Relaxed surfaces of Er3TlC (Pm-3m)

Miller indices refer to the conventional cell with roughly a = 4.8 Å. A slab's termination, or an adsorbate's site, needn't be the most stable one. Unless it was free, the lattice is the bulk crystal's, which may come from another functional.

A (100) slab (3 C, 9 Er and 3 Tl atoms), relaxed in PBEsol with the first 5 atoms held:
15
Lattice="4.7941 0 0 0 4.7941 0 0 0 27.2652" pbc="T T F"
Tl 0 0 12.434
Er 2.397 2.397 12.434
Er 2.397 0 14.831
Er 0 2.397 14.831
C 2.397 2.397 14.831
Er 2.397 2.397 7.728
Tl 0 0 7.98
C 2.397 2.397 9.99
Er 2.397 0 10.058
Er 0 2.397 10.058
Tl 0 0 17.246
Er 2.397 2.397 17.257
C 2.397 2.397 19.56
Er 2.397 0 19.657
Er 0 2.397 19.657

A (110) slab (5 C, 15 Er and 5 Tl atoms), relaxed in PBEsol:
25
Lattice="4.7941 0 0 0 6.7799 0 0 0 32.2297" pbc="T T F"
Er 2.397 2.049 8.083
C 2.397 0.179 9.287
Er 0 6.697 9.29
Tl 0 3.214 9.54
Er 2.397 4.899 10.822
Er 2.397 1.49 11.227
C 2.397 3.407 12.715
Tl 0 6.735 12.748
Er 0 3.394 12.752
Er 2.397 5.14 14.358
Er 2.397 1.758 14.479
C 2.397 0.02 16.115
Tl 0 3.415 16.115
Er 0 6.769 16.115
Er 2.397 1.758 17.75
Er 2.397 5.14 17.872
Er 0 3.394 19.478
C 2.397 3.407 19.515
Tl 0 6.735 19.482
Er 2.397 1.49 21.003
Er 2.397 4.899 21.408
Tl 0 3.214 22.69
C 2.397 0.179 22.942
Er 0 6.697 22.94
Er 2.397 2.049 24.146

A (210) slab (12 C, 36 Er and 12 Tl atoms), relaxed in PBEsol:
60
Lattice="9.5882 0 0 0 10.7199 0 0 0 28.1439" pbc="T T F"
Er 2.372 1.173 7.974
Tl 9.577 6.43 8.078
Er 9.467 9.677 8.597
C 2.425 9.864 8.747
Er 4.913 9.893 8.685
Er 2.334 4.376 8.8
Er 7.299 4.098 8.851
C 7.176 9.59 8.888
Er 2.44 7.596 9.634
Er 7.108 7.513 9.721
Tl 0.09 2.152 9.884
Tl 4.711 2.213 9.852
Er 7.253 0.153 10.742
C 7.17 5.261 10.781
C 2.407 5.382 10.792
Er 4.79 5.318 10.896
Er 9.582 5.353 10.94
Er 2.361 10.635 10.953
Tl 4.802 8.576 11.889
Tl 9.58 8.575 11.911
Er 2.4 3.236 12
Er 7.185 3.23 12.035
Er 2.405 6.53 12.941
Er 0.001 1.055 13.042
Er 4.801 1.054 13.008
C 7.194 1.078 13.041
Er 7.179 6.442 12.961
C 2.398 1.094 13.052
Er 7.199 9.609 13.952
Tl 4.79 4.291 14.058
Tl 9.585 4.285 14.086
Er 2.405 9.687 14.192
Er 0.006 7.522 15.136
C 2.4 7.498 15.103
Er 4.795 7.521 15.102
C 7.192 7.482 15.092
Er 7.199 2.046 15.203
Er 2.385 2.134 15.183
Er 2.391 5.345 16.109
Er 7.194 5.34 16.144
Tl 4.785 0.001 16.233
Tl 0.008 0 16.254
Er 4.788 3.223 17.203
Er 9.584 3.258 17.248
Er 7.155 8.661 17.19
C 7.201 3.194 17.352
C 2.376 3.315 17.363
Er 2.459 8.423 17.402
Tl 4.884 6.424 18.259
Tl 9.505 6.363 18.291
Er 2.314 1.063 18.423
Er 7.234 0.98 18.51
Er 7.128 4.2 19.344
Er 2.505 4.478 19.293
C 2.382 9.706 19.255
C 7.219 9.432 19.397
Er 0.119 9.403 19.459
Er 4.673 9.619 19.547
Tl 4.783 2.146 20.066
Er 7.166 7.403 20.169

A (310) slab (14 C, 42 Er and 14 Tl atoms), relaxed in PBEsol:
70
Lattice="9.5882 0 0 0 15.1602 0 0 0 25.8922" pbc="T T F"
Er 2.397 12.577 7.838
Er 2.397 5.332 7.968
C 2.397 3.183 8.432
Er 4.91 3.181 8.374
Er 9.472 3.181 8.374
C 7.191 2.918 8.528
Tl 0.055 10.679 8.808
Tl 4.739 10.679 8.808
Er 2.397 0.845 9.099
Er 7.191 0.757 9.112
Er 7.191 8.353 9.204
Er 2.397 8.44 9.254
C 2.397 13.666 9.829
Er 4.837 13.676 9.861
Er 9.545 13.676 9.861
Tl 0.061 6.078 9.962
Tl 4.733 6.078 9.962
C 7.191 13.715 10.035
Er 7.191 3.911 10.572
Er 7.191 11.413 10.578
Er 2.397 3.713 10.736
Er 2.397 11.404 10.828
Tl 0.007 1.516 11.393
Tl 4.788 1.516 11.393
C 2.397 9.052 11.402
C 7.191 9.071 11.365
Er 4.803 9.051 11.466
Er 9.579 9.051 11.466
Er 7.191 6.814 12.145
Er 2.397 14.465 12.159
Er 7.191 14.459 12.157
Er 2.397 6.799 12.266
Er 0 4.548 12.946
Er 4.794 4.548 12.946
C 7.191 4.562 12.932
Tl 0 12.128 12.946
Tl 4.794 12.128 12.946
C 2.397 4.534 12.96
Er 7.191 2.297 13.626
Er 2.397 2.282 13.747
Er 2.397 9.798 13.735
Er 7.191 9.792 13.733
Er 0.009 0.045 14.426
Er 4.785 0.045 14.426
C 2.397 0.026 14.527
C 7.191 0.044 14.49
Tl 4.801 7.58 14.499
Tl 9.582 7.58 14.499
Er 7.191 12.853 15.065
Er 7.191 5.384 15.156
Er 2.397 5.185 15.321
Er 2.397 12.843 15.314
Tl 4.855 3.019 15.93
Tl 9.527 3.019 15.93
C 2.397 10.541 15.858
Er 0.043 10.58 16.031
Er 4.751 10.58 16.031
C 7.191 10.59 16.063
Er 7.191 0.656 16.638
Er 2.397 0.743 16.688
Er 2.397 8.339 16.78
Er 7.191 8.251 16.793
Tl 4.849 13.578 17.084
Tl 9.533 13.578 17.084
C 2.397 6.178 17.365
Er 0.116 5.915 17.519
Er 4.678 5.915 17.519
C 7.191 5.914 17.46
Er 7.191 3.764 17.925
Er 7.191 11.68 18.054
